Relaxed structures from a DFT study of these cases:
- SiH2I2 adsorbed on a full inhibitor layer of aniline (bound by aniline → C6H6N* + ½ H2; 5.4 per nm²) on bare Cu(111)
- the reaction SiH2I2 → SiH2I* + I* at a full inhibitor layer of aniline (bound by aniline → C6H6N* + ½ H2; 5.4 per nm²) on bare Cu(111)
- the reaction [C6H6N]* + SiH2I2 → I* + [C6H6N]SiH2I at a full inhibitor layer of aniline (bound by aniline → C6H6N* + ½ H2; 5.4 per nm²) on bare Cu(111)
- SiH2I2 adsorbed on a full inhibitor layer of aniline (bound by aniline → C6H6N* + ½ H2; 5.4 per nm²), less one molecule per cell, on bare Cu(111)
- the reaction SiH2I2 → SiH2I* + I* at a full inhibitor layer of aniline (bound by aniline → C6H6N* + ½ H2; 5.4 per nm²), less one molecule per cell, on bare Cu(111)
- the reaction SiH2I2 → SiHI2* + H* at a full inhibitor layer of aniline (bound by aniline → C6H6N* + ½ H2; 5.4 per nm²), less one molecule per cell, on bare Cu(111)
- the reaction [C6H6N]* + SiH2I2 → I* + [C6H6N]SiH2I at a full inhibitor layer of aniline (bound by aniline → C6H6N* + ½ H2; 5.4 per nm²), less one molecule per cell, on bare Cu(111)

They can include metastable forms and reference structures, such as a clean host or a free molecule. Learned potentials proposed many of the starting structures, and made any amorphous part.

A slab (C36Cu108H36IN6), relaxed in r2SCAN+rVV10 with the first 54 atoms held:
187
Lattice="13.0813 0 0 -6.5407 11.3288 0 0 0 30" pbc="T T F"
Cu 2.907 0 6
Cu 7.267 0 6
Cu 11.628 0 6
Cu 0.727 1.259 6
Cu 5.087 1.259 6
Cu 9.448 1.259 6
Cu -1.454 2.518 6
Cu 2.907 2.518 6
Cu 7.267 2.518 6
Cu 0.727 3.776 6
Cu 5.087 3.776 6
Cu 9.448 3.776 6
Cu -1.454 5.035 6
Cu 2.907 5.035 6
Cu 7.267 5.035 6
Cu -3.634 6.294 6
Cu 0.727 6.294 6
Cu 5.087 6.294 6
Cu -1.454 7.553 6
Cu 2.907 7.553 6
Cu 7.267 7.553 6
Cu -3.634 8.811 6
Cu 0.727 8.811 6
Cu 5.087 8.811 6
Cu -5.814 10.07 6
Cu -1.453 10.07 6
Cu 2.907 10.07 6
Cu 1.454 0 8.056
Cu 5.814 0 8.056
Cu 10.174 0 8.056
Cu -0.727 1.259 8.056
Cu 3.634 1.259 8.056
Cu 7.994 1.259 8.056
Cu 1.454 2.518 8.056
Cu 5.814 2.518 8.056
Cu 10.174 2.518 8.056
Cu -0.727 3.776 8.056
Cu 3.634 3.776 8.056
Cu 7.994 3.776 8.056
Cu -2.907 5.035 8.056
Cu 1.454 5.035 8.056
Cu 5.814 5.035 8.056
Cu -0.727 6.294 8.056
Cu 3.634 6.294 8.056
Cu 7.994 6.294 8.056
Cu -2.907 7.553 8.056
Cu 1.454 7.553 8.056
Cu 5.814 7.553 8.056
Cu -5.087 8.811 8.056
Cu -0.727 8.811 8.056
Cu 3.634 8.811 8.056
Cu -2.907 10.07 8.056
Cu 1.454 10.07 8.056
Cu 5.814 10.07 8.056
Cu 6.539 1.209 10.104
Cu 10.903 1.212 10.092
Cu 2.16 1.281 10.093
Cu -0.014 2.489 10.088
Cu 4.341 2.494 10.103
Cu 8.705 2.513 10.063
Cu 6.478 3.75 10.109
Cu 2.178 3.771 10.123
Cu 10.895 3.755 10.069
Cu 4.315 4.994 10.142
Cu 8.717 5.032 10.098
Cu 0.005 5.056 10.092
Cu -2.217 6.281 10.108
Cu 2.19 6.309 10.139
Cu 6.546 6.279 10.092
Cu 4.364 7.535 10.09
Cu -2.183 8.79 10.082
Cu 2.178 8.791 10.102
Cu -4.376 10.03 10.088
Cu 4.395 10.036 10.102
Cu -2.183 11.295 10.074
Cu 2.146 11.319 10.068
Cu 6.549 11.297 10.091
Cu -4.359 7.548 10.157
Cu 0.031 7.549 10.153
Cu 6.54 8.753 10.187
Cu -0.018 10.038 10.154
Cu 2.864 0.045 12.001
Cu 2.934 10.149 12.005
Cu 5.096 1.196 12.071
Cu 9.44 1.276 12.078
Cu 7.27 2.472 12.073
Cu 11.588 2.509 12.096
Cu 0.664 3.735 12.061
Cu 9.449 3.741 12.095
Cu 7.238 4.932 12.069
Cu -1.487 4.998 12.082
Cu 5.104 6.212 12.06
Cu -1.426 7.5 12.069
Cu 7.29 10.018 12.142
Cu 7.257 0.003 12.25
Cu 11.628 0.008 12.161
Cu 0.711 1.27 12.151
Cu 2.891 2.483 12.227
Cu 2.8 5.083 12.191
Cu 0.693 6.299 12.25
Cu 9.46 6.264 12.242
Cu 2.999 7.617 12.164
Cu -3.595 8.818 12.17
Cu 0.793 8.823 12.244
Cu 5.145 8.774 12.244
Cu -1.501 10.038 12.164
Cu 5.067 3.704 12.274
Cu 7.271 7.43 12.277
N 3.915 3.172 13.826
N 3.971 8.296 13.812
N -2.668 9.624 13.791
N 0.733 10.164 13.848
H 8.234 4.196 13.948
N 1.746 5.825 13.865
N 8.436 6.892 13.86
H -0.129 3.877 14.04
H 4.82 5.724 14.03
H 3.282 3.913 14.13
H 3.566 9.173 14.136
H -3.1 10.51 14.051
H 9.214 0.68 14.219
H 2.321 6.608 14.167
H -1.624 7.136 14.163
H -4.395 7.823 14.186
H -0.178 9.836 14.167
H 6.241 1.91 14.374
I -6.382 11.264 14.405
C 8.296 4.684 14.928
C 4.257 2.464 15
C 0.293 4.199 14.997
C 1.251 5.218 15.028
C 8.368 6.079 15.001
C 4.851 6.304 14.959
C 4.454 7.643 14.961
C -2.301 9.015 15.004
C 1.483 10.395 15.013
C 8.997 0.071 15.098
C -1.761 7.725 15.075
C 5.509 1.87 15.181
H 2.365 2.871 15.936
H 8.277 2.815 15.959
C 3.348 2.438 16.07
H -0.929 2.831 16.091
C 8.324 3.892 16.063
H 5.506 4.611 16.092
C 5.215 5.653 16.127
H 0.458 8.873 16.138
C -0.177 3.609 16.162
C 4.493 8.331 16.182
H 4.217 9.378 16.203
C -2.497 9.712 16.208
C 1.194 9.668 16.182
H -2.903 10.718 16.175
C 9.618 0.371 16.305
H 10.346 1.174 16.335
C 1.712 5.638 16.289
H -1.071 6.132 16.317
C 8.433 6.655 16.277
C -1.449 7.145 16.294
C 5.865 1.333 16.413
H 2.442 6.438 16.351
H 8.481 7.735 16.369
H 6.854 0.913 16.544
C 3.715 1.914 17.299
C 8.411 4.476 17.322
C 5.19 6.332 17.34
C 0.303 4.018 17.402
C 8.46 5.864 17.414
C 4.844 7.679 17.354
C -2.165 9.136 17.424
C 1.798 9.986 17.386
C 4.983 1.371 17.484
C 1.247 5.041 17.45
C -1.642 7.848 17.479
C 2.739 11.013 17.464
H 3.002 1.942 18.116
H 8.434 3.859 18.212
H -0.065 3.559 18.311
H 5.461 5.818 18.253
H 4.842 8.234 18.285
H 1.533 9.42 18.272
H -2.32 9.705 18.334
H 5.282 0.973 18.447
H 1.634 5.382 18.404
H 8.523 6.343 18.384
H -1.399 7.386 18.428
H 3.207 11.265 18.408

A molecule (C6H8INSi), relaxed in r2SCAN+rVV10:
17
C6H8INSi
N 0.198 1.338 -0.969
C 0.315 0.264 -0.081
C -0.642 -0.753 -0.047
C -0.495 -1.82 0.829
C 0.596 -1.892 1.686
C 1.546 -0.877 1.657
C 1.41 0.191 0.785
H 0.891 2.058 -0.822
H -1.508 -0.711 -0.698
H -1.249 -2.598 0.842
H 0.702 -2.725 2.369
H 2.402 -0.916 2.32
H 2.158 0.977 0.766
Si -1.087 1.711 -2.038
H -0.633 2.877 -2.819
H -1.426 0.553 -2.887
I -3.179 2.325 -0.892
